Relaxed crystal structures

BaAlBO4 (P21/c), relaxed in r2SCAN:
{"group": "P2_1/c", "cell": {"a": 8.914, "b": 5.506, "c": 16.767, "beta": 94.03}, "sites": [["Ba", "4e", 0.2219, 0.4147, 0.1265], ["Ba", "4e", 0.7305, -0.1094, 0.1127], ["Al", "4e", 0.0767, -0.1017, 0.2208], ["Al", "4e", 0.4198, -0.1215, 0.2236], ["B", "4e", 0.0719, 0.9013, 0.0371], ["B", "4e", 0.3493, -0.0772, 0.057], ["O", "4e", 0.0532, 0.1699, 0.0199], ["O", "4e", 0.0506, 0.8304, 0.1181], ["O", "4e", 0.223, 0.8099, 0.0148], ["O", "4e", 0.3895, 0.1477, 0.0389], ["O", "4e", 0.5838, 0.2096, 0.8796], ["O", "4e", 0.2538, 0.0282, 0.2453], ["O", "4e", 0.0646, 0.6084, 0.2632], ["O", "4e", 0.4316, 0.5855, 0.2653]]}
